Relaxed crystal structures

ThRhSb (F-43m), relaxed in r2SCAN+rVV10:
{"group": "F-43m", "cell": {"a": 6.679}, "sites": [["Th", "4a", 0, 0, 0], ["Rh", "4c", 0.25, 0.25, 0.25], ["Sb", "4b", 0.5, 0.5, 0.5]]}

ThSiTe (P4/nmm), relaxed in r2SCAN+rVV10:
{"group": "P4/nmm", "origin": 2, "cell": {"a": 4.152, "c": 9.311}, "sites": [["Th", "2c", 0.25, 0.25, 0.2466], ["Si", "2a", 0.75, 0.25, 0], ["Te", "2c", 0.25, 0.25, 0.6233]]}

ThIrTe (P4/nmm), relaxed in r2SCAN+rVV10:
{"group": "P4/nmm", "origin": 2, "cell": {"a": 4.107, "c": 9.143}, "sites": [["Th", "2c", 0.25, 0.25, 0.2218], ["Ir", "2a", 0.75, 0.25, 0], ["Te", "2c", 0.25, 0.25, 0.6244]]}

ThRuTe (P4/nmm), relaxed in r2SCAN+rVV10:
{"group": "P4/nmm", "origin": 2, "cell": {"a": 3.918, "c": 10.357}, "sites": [["Th", "2c", 0.25, 0.25, 0.2145], ["Ru", "2a", 0.75, 0.25, 0], ["Te", "2c", 0.25, 0.25, 0.633]]}

RhThTe (P4/nmm), relaxed in r2SCAN+rVV10:
{"group": "P4/nmm", "origin": 2, "cell": {"a": 4.152, "c": 8.884}, "sites": [["Th", "2c", 0.25, 0.25, 0.2216], ["Rh", "2a", 0.75, 0.25, 0], ["Te", "2c", 0.25, 0.25, 0.6281]]}

PdThTe (P4/nmm), relaxed in r2SCAN+rVV10:
{"group": "P4/nmm", "origin": 2, "cell": {"a": 4.174, "c": 8.946}, "sites": [["Th", "2c", 0.25, 0.25, 0.2335], ["Pd", "2a", 0.75, 0.25, 0], ["Te", "2c", 0.25, 0.25, 0.6256]]}

ThGeTe (I4/mmm), relaxed in r2SCAN+rVV10:
{"group": "I4/mmm", "cell": {"a": 4.217, "c": 18.279}, "sites": [["Th", "4e", 0, 0, 0.1226], ["Ge", "4c", 0, 0.5, 0], ["Te", "4e", 0, 0, 0.3112]]}

ThGeTe (I4/mmm), relaxed in PBEsol:
{"group": "I4/mmm", "cell": {"a": 4.175, "c": 18.074}, "sites": [["Th", "4e", 0, 0, 0.1238], ["Ge", "4c", 0, 0.5, 0], ["Te", "4e", 0, 0, 0.3107]]}

CaThIr (Cmcm), relaxed in r2SCAN+rVV10:
{"group": "Cmcm", "cell": {"a": 3.89, "b": 22.139, "c": 4.092}, "sites": [["Th", "4c", 0, 0.0697, 0.25], ["Ir", "4c", 0, 0.448, 0.25], ["Ca", "4c", 0, 0.3111, 0.25]]}

BaThIr (Cmcm), relaxed in r2SCAN+rVV10:
{"group": "Cmcm", "cell": {"a": 3.926, "b": 25.424, "c": 4.119}, "sites": [["Th", "4c", 0, 0.0593, 0.25], ["Ir", "4c", 0, 0.4551, 0.25], ["Ba", "4c", 0, 0.3242, 0.25]]}

CaThIr (Cmcm), relaxed in r2SCAN+rVV10:
{"group": "Cmcm", "cell": {"a": 3.92, "b": 66.28, "c": 4.115}, "sites": [["Th", "4c", 0, 0.0236, 0.25], ["Th", "4c", 0, 0.4374, 0.25], ["Th", "4c", 0, 0.6092, 0.25], ["Ir", "4c", 0, 0.4831, 0.25], ["Ir", "4c", 0, 0.0697, 0.25], ["Ir", "4c", 0, 0.8964, 0.25], ["Ca", "4c", 0, 0.8511, 0.25], ["Ca", "4c", 0, 0.6893, 0.25], ["Ca", "4c", 0, 0.7702, 0.25]]}

SrThIr (Cmcm), relaxed in r2SCAN+rVV10:
{"group": "Cmcm", "cell": {"a": 3.912, "b": 23.888, "c": 4.121}, "sites": [["Th", "4c", 0, 0.0633, 0.25], ["Ir", "4c", 0, 0.4524, 0.25], ["Sr", "4c", 0, 0.3176, 0.25]]}

YbThIr (Cmcm), relaxed in r2SCAN+rVV10:
{"group": "Cmcm", "cell": {"a": 3.911, "b": 59.402, "c": 4.144}, "sites": [["Th", "4c", 0, 0.0263, 0.25], ["Th", "4c", 0, 0.4304, 0.25], ["Th", "4c", 0, 0.6216, 0.25], ["Ir", "4c", 0, 0.4813, 0.25], ["Ir", "4c", 0, 0.0774, 0.25], ["Ir", "4c", 0, 0.8853, 0.25], ["Yb", "4c", 0, 0.8367, 0.25], ["Yb", "4c", 0, 0.6992, 0.25], ["Yb", "4c", 0, 0.7668, 0.25]]}

Yb (Fm-3m), relaxed in r2SCAN+rVV10:
{"group": "Fm-3m", "cell": {"a": 5.143}, "sites": [["Yb", "4a", 0, 0, 0]]}

NaThIr (Cmcm), relaxed in r2SCAN+rVV10:
{"group": "Cmcm", "cell": {"a": 3.824, "b": 21.206, "c": 4.12}, "sites": [["Th", "4c", 0, 0.0726, 0.25], ["Ir", "4c", 0, 0.4484, 0.25], ["Na", "4c", 0, 0.3033, 0.25]]}

CaThIr (P21/m), relaxed in r2SCAN+rVV10:
{"group": "P2_1/m", "cell": {"a": 3.897, "b": 4.095, "c": 11.163, "beta": 97.81}, "sites": [["Th", "2e", 0.096, 0.25, 0.1393], ["Ir", "2e", 0.583, 0.75, 0.1043], ["Ca", "2e", 0.7014, 0.75, 0.3778]]}

CaThIr (Pnma), relaxed in r2SCAN+rVV10:
{"group": "Pnma", "cell": {"a": 8.015, "b": 4.778, "c": 8.274}, "sites": [["Ca", "4c", 0.0289, 0.25, 0.6624], ["Th", "4c", 0.1487, 0.25, 0.0835], ["Ir", "4c", 0.7982, 0.25, 0.1016]]}

CaThIr (F-43m), relaxed in r2SCAN+rVV10:
{"group": "F-43m", "cell": {"a": 6.866}, "sites": [["Th", "4a", 0, 0, 0], ["Ir", "4c", 0.25, 0.25, 0.25], ["Ca", "4b", 0.5, 0.5, 0.5]]}
